Relaxed crystal structures

Zn3B7O13Cl (R3c), relaxed in r2SCAN+rVV10:
{"group": "R3c", "cell": {"a": 8.51, "c": 20.895}, "sites": [["Zn", "18b", 0.0414, 0.52, 0], ["B", "6a", 0, 0, 0.1094], ["B", "18b", 0.004, 0.5018, 0.2567], ["B", "18b", 0.1021, 0.2042, 0.4785], ["O", "6a", 0, 0, 0.4963], ["O", "18b", -0.0011, 0.1602, 0.612], ["O", "18b", 0.023, 0.2204, 0.9188], ["O", "18b", 0.0259, 0.436, 0.695], ["O", "18b", 0.0703, 0.3752, 0.1379], ["Cl", "6a", 0, 0, 0.2736]]}

Zn4B6O13 (I-43m), relaxed in r2SCAN+rVV10:
{"group": "I-43m", "cell": {"a": 7.447}, "sites": [["Zn", "8c", 0.1523, 0.1523, 0.1523], ["B", "12d", 0.25, 0.5, 0], ["O", "2a", 0, 0, 0], ["O", "24g", 0.1399, 0.1399, 0.4147]]}

B2O3 (C2), relaxed in r2SCAN+rVV10:
{"group": "C2", "cell": {"a": 3.44, "b": 17.02, "c": 14.231, "beta": 101.92}, "sites": [["B", "4c", 0.15, -0.0453, 0.0862], ["B", "4c", 0.5762, -0.0371, 0.2403], ["B", "4c", 0.2508, -0.1575, 0.1884], ["B", "4c", 0.2654, 0.182, 0.4183], ["B", "4c", 0.8399, 0.2137, 0.2691], ["B", "4c", 0.9016, 0.081, 0.3236], ["O", "4c", 0.517, -0.1155, 0.255], ["O", "4c", 0.0484, -0.1207, 0.1065], ["O", "4c", 0.402, -0.0023, 0.1548], ["O", "4c", 0.8286, 0.0029, 0.3104], ["O", "4c", 0.1757, -0.2349, 0.1992], ["O", "4c", 0.7143, 0.1367, 0.2601], ["O", "4c", 0.1744, 0.1038, 0.4043], ["O", "4c", 0.1194, 0.2359, 0.3482], ["O", "2a", 0, -0.0116, 0], ["O", "2b", 0, 0.7099, 0.5]]}

B2O3 (P32), relaxed in r2SCAN+rVV10:
{"group": "P3_2", "cell": {"a": 6.526, "c": 9.635}, "sites": [["B", "3a", 0.0604, 0.2509, 0.0679], ["B", "3a", 0.4702, 0.4774, 0.1607], ["B", "3a", 0.8539, 0.7338, 0.246], ["B", "3a", 0.7808, 0.3892, 0.1237], ["O", "3a", 0.0762, 0.0829, -0.0094], ["O", "3a", 0.2436, 0.4256, 0.1407], ["O", "3a", 0.8421, 0.2327, 0.0732], ["O", "3a", 0.938, 0.602, 0.1809], ["O", "3a", 0.5455, 0.3252, 0.1142], ["O", "3a", 0.6256, 0.6841, 0.226]]}

Zn(ClO4)2 (P21/c), relaxed in r2SCAN+rVV10:
{"group": "P2_1/c", "cell": {"a": 5.063, "b": 7.455, "c": 8.835, "beta": 123.03}, "sites": [["Zn", "2a", 0, 0, 0], ["Cl", "4e", 0.3391, 0.3, 0.3157], ["O", "4e", 0.1837, 0.4276, 0.1758], ["O", "4e", 0.2198, 0.1187, 0.2553], ["O", "4e", 0.3034, 0.3399, 0.4661], ["O", "4e", 0.6775, 0.2938, 0.3898]]}

B2O3 (C2), relaxed in r2SCAN+rVV10:
{"group": "C2", "cell": {"a": 12.23, "b": 4.358, "c": 10.152, "beta": 87.68}, "sites": [["B", "4c", -0.0832, 0.125, 0.0736], ["B", "4c", 0.0298, 0.5141, 0.1812], ["B", "4c", 0.1251, 0.8832, 0.3019], ["B", "4c", 0.2226, 0.5834, 0.14], ["B", "4c", 0.2092, 0.2176, 0.464], ["O", "4c", -0.0646, 0.3679, 0.1553], ["O", "4c", -0.184, -0.0133, 0.0757], ["O", "4c", 0.2203, 0.8138, 0.2315], ["O", "4c", 0.1266, 0.4291, 0.1165], ["O", "4c", 0.0284, 0.7424, 0.2744], ["O", "4c", 0.1251, 0.1155, 0.3916], ["O", "4c", 0.2847, 0.0295, 0.5185], ["O", "2a", 0, -0.014, 0]]}

B2O3 (C2), relaxed in r2SCAN+rVV10:
{"group": "C2", "cell": {"a": 12.258, "b": 4.337, "c": 12.187, "beta": 113.44}, "sites": [["B", "4c", -0.0518, 0.125, 0.0689], ["B", "4c", 0.102, 0.5221, 0.1614], ["B", "4c", 0.2477, 0.8798, 0.2788], ["B", "4c", 0.2861, 0.568, 0.1378], ["B", "4c", 0.26, 0.2128, 0.4528], ["O", "4c", -0.0031, 0.3792, 0.1375], ["O", "4c", -0.1486, -0.0175, 0.0755], ["O", "4c", 0.3229, 0.7833, 0.2276], ["O", "4c", 0.1776, 0.4241, 0.1098], ["O", "4c", 0.1348, 0.7601, 0.2428], ["O", "4c", 0.2836, 0.1171, 0.3584], ["O", "4c", 0.2703, 0.5244, 0.4741], ["O", "2a", 0, -0.0146, 0]]}

B2O3 (Cmc21), relaxed in r2SCAN+rVV10:
{"group": "Cmc2_1", "cell": {"a": 7.79, "b": 4.597, "c": 4.124}, "sites": [["B", "8b", 0.1647, 0.1602, 0.4335], ["O", "4a", 0, 0.2495, 0.5033], ["O", "8b", 0.2924, 0.3688, 0.5819]]}
